Relaxed surfaces of Bi2GeS4 (R3m)

Miller indices refer to the conventional cell with roughly a = 3.9 Å, c = 38.2 Å. A slab's termination, or an adsorbate's site, needn't be the most stable one. Unless it was free, the lattice is the bulk crystal's, which may come from another functional.

A (0001) slab (2 Bi, 1 Ge and 4 S atoms), relaxed in r2SCAN+rVV10 with the first 3 atoms held:
7
Lattice="3.9327 0 0 -1.9663 3.4058 0 0 0 24.5816" pbc="T T F"
S 1.966 1.135 10.573
Bi 0 0 12.09
S 0 2.271 13.943
S 0 0 7.24
Ge 0 2.271 8.335
Bi 1.966 1.135 15.858
S 0 0 17.33

A (11-20) slab (12 Bi, 6 Ge and 24 S atoms), relaxed in r2SCAN+rVV10 with the first 14 atoms held:
42
Lattice="6.8116 0 0 2.2705 12.8691 0 0 0 24.2917" pbc="T T F"
Bi 0 -0.001 11.163
S 2.271 1.852 11.163
Bi 4.541 3.799 11.163
S 6.812 5.261 11.163
S 2.271 8.008 11.163
Ge 4.541 9.12 11.163
S 6.812 11.351 11.163
Bi 3.406 -0.001 13.129
S 5.676 1.852 13.129
Bi 1.135 3.799 13.129
S 3.406 5.261 13.129
S 5.676 8.008 13.129
Ge 7.947 9.12 13.129
S 3.406 11.351 13.129
Bi 4.758 3.69 7.037
S 6.907 5.008 7.003
S 6.75 11.46 7.104
Bi 8.961 12.684 7.088
S 2.253 1.804 7.218
S 2.259 8.078 7.635
Ge 4.307 9.007 7.574
S 5.741 1.76 8.679
Bi 3.338 0.058 8.922
Bi 1.28 3.691 8.891
S 3.606 5.077 8.884
S 3.354 11.338 9.039
S 5.569 7.976 9.341
Ge 7.927 9.16 9.359
Ge 4.521 9.16 14.932
S 2.163 7.976 14.951
S 6.76 11.338 15.253
Bi 6.744 0.058 15.369
Bi 4.686 3.691 15.401
S 7.011 5.077 15.408
S 2.335 1.76 15.613
S 5.665 8.078 16.656
Ge 7.712 9.007 16.718
S 5.659 1.804 17.074
S 3.344 11.46 17.188
Bi 5.555 12.684 17.203
Bi 1.352 3.69 17.255
S 3.501 5.008 17.288

A (1 0 -1 10) slab (10 Bi, 5 Ge and 20 S atoms), relaxed in r2SCAN+rVV10 with the first 11 atoms held:
35
Lattice="3.9327 0 0 0 17.1609 0 0 0 26.3798" pbc="T T F"
S 1.966 11.263 11.372
Ge 0 12.847 11.488
S 0 8.451 12.338
Bi 1.966 6.604 12.454
S 0 4.393 12.89
Bi 1.966 2.253 13.265
S 0 0.364 13.417
S 0 13.516 13.926
Ge 1.966 15.101 14.042
S 1.966 10.704 14.892
Bi 0 8.857 15.008
S 0 3.836 7.336
Bi 1.966 1.907 7.479
S 0 17.049 7.838
Bi 1.966 14.526 8.07
S 0 12.838 8.269
Ge 1.966 10.551 9.096
S 0 9.178 9.165
S 1.966 6.259 9.829
Bi 0 4.375 9.91
S 1.966 2.123 10.198
Bi 0 17.071 10.54
S 1.966 15.172 10.651
S 1.966 6.547 15.68
Bi 0 4.375 16.029
S 1.966 2.443 16.284
Ge 0 17.109 16.302
S 1.966 15.578 16.411
Bi 1.966 11.348 17.533
S 0 12.994 17.456
S 0 8.857 17.967
Bi 1.966 6.984 18.28
S 0 4.909 18.526
S 0 0.551 18.636
Ge 1.966 2.054 18.738

A (10-17) slab (16 Bi, 8 Ge and 32 S atoms), relaxed in r2SCAN+rVV10 with the first 14 atoms held:
56
Lattice="7.8654 0 0 -1.9663 15.125 0 0 0 26.0513" pbc="T T F"
S 0 2.042 13.026
S 3.933 2.042 13.026
S 0 6.079 13.201
S 3.933 6.079 13.201
Bi 1.966 12.392 13.305
Bi 5.899 12.392 13.305
Ge 1.966 3.584 13.407
Ge 5.899 3.584 13.407
Bi 1.966 7.967 13.37
Bi 5.899 7.967 13.37
S 0 10.14 13.362
S 3.933 10.14 13.362
S 0 14.233 13.503
S 3.933 14.233 13.503
S 3.931 2.338 7.348
S -0.003 2.475 7.301
Bi 1.919 4.176 7.421
Bi 5.944 4.181 7.419
S -0.006 6.613 7.43
Bi 1.935 8.7 7.364
Bi 5.929 8.695 7.358
S 3.931 6.592 7.498
S 0.001 10.616 7.606
S 3.928 10.63 7.597
S 1.961 13.913 7.662
Ge 2.269 0.315 7.935
Ge 5.591 0.311 7.934
S 1.948 4.421 10.015
S 5.914 4.422 10.013
S 1.947 8.463 10.013
S 5.913 8.462 10.019
Bi 3.931 6.303 10.123
Bi -0.002 6.384 10.239
Bi -0.015 10.759 10.241
Bi 3.95 10.782 10.192
S 2.076 0.542 10.296
S 5.785 0.54 10.293
S 5.899 12.57 10.375
S 1.967 12.527 10.548
Ge -0.001 2.038 10.584
Ge 3.932 2.111 10.643
S 2.053 3.79 15.728
S 5.812 3.789 15.729
Ge 3.937 5.405 15.76
S 5.9 8.039 15.904
S 1.965 8.051 15.91
Ge 0.003 5.221 15.983
Bi 3.926 10.061 16.045
S 5.903 12.008 16.013
Bi 0.008 10.019 16.09
S 1.964 11.982 16.118
Bi 0.001 14.509 16.184
Bi 3.932 14.508 16.185
S 0 1.03 16.354
S 3.932 1.029 16.35
S 0.008 5.839 17.971
